Relaxed crystal structures

MnGaGe (Immm), relaxed in r2SCAN:
{"group": "Immm", "cell": {"a": 2.937, "b": 3.419, "c": 19.566}, "sites": [["Mn", "4i", 0, 0, 0.1432], ["Ga", "4i", 0, 0, 0.4362], ["Ge", "4i", 0, 0, 0.2939]]}

MnGaGe (Immm), relaxed in r2SCAN:
{"group": "Immm", "cell": {"a": 2.816, "b": 3.586, "c": 19.289}, "sites": [["Mn", "4i", 0, 0, 0.1331], ["Ge", "4i", 0, 0, 0.4351], ["Ga", "4i", 0, 0, 0.2891]]}

TcGaSi (I4/mmm), relaxed in r2SCAN:
{"group": "I4/mmm", "cell": {"a": 3.103, "c": 18.616}, "sites": [["Tc", "4e", 0, 0, 0.152], ["Ga", "4e", 0, 0, 0.4327], ["Si", "4e", 0, 0, 0.2871]]}

MnAlSi (I4/mmm), relaxed in r2SCAN:
{"group": "I4/mmm", "cell": {"a": 2.93, "c": 18.688}, "sites": [["Mn", "4e", 0, 0, 0.1552], ["Al", "4e", 0, 0, 0.4273], ["Si", "4e", 0, 0, 0.2879]]}

MnInSi (I4/mmm), relaxed in r2SCAN:
{"group": "I4/mmm", "cell": {"a": 3.118, "c": 20.552}, "sites": [["Mn", "4e", 0, 0, 0.1631], ["In", "4e", 0, 0, 0.43], ["Si", "4e", 0, 0, 0.2855]]}

TcGaGe (I4/mmm), relaxed in r2SCAN:
{"group": "I4/mmm", "cell": {"a": 3.182, "c": 18.907}, "sites": [["Tc", "4e", 0, 0, 0.1476], ["Ga", "4e", 0, 0, 0.434], ["Ge", "4e", 0, 0, 0.2906]]}

TcAlGe (I4/mmm), relaxed in r2SCAN:
{"group": "I4/mmm", "cell": {"a": 3.179, "c": 19.17}, "sites": [["Tc", "4e", 0, 0, 0.1488], ["Al", "4e", 0, 0, 0.4305], ["Ge", "4e", 0, 0, 0.2901]]}

MnGaSi (I4/mmm), relaxed in r2SCANh:
{"group": "I4/mmm", "cell": {"a": 2.933, "c": 18.204}, "sites": [["Mn", "4e", 0, 0, 0.1533], ["Ga", "4e", 0, 0, 0.4305], ["Si", "4e", 0, 0, 0.2887]]}
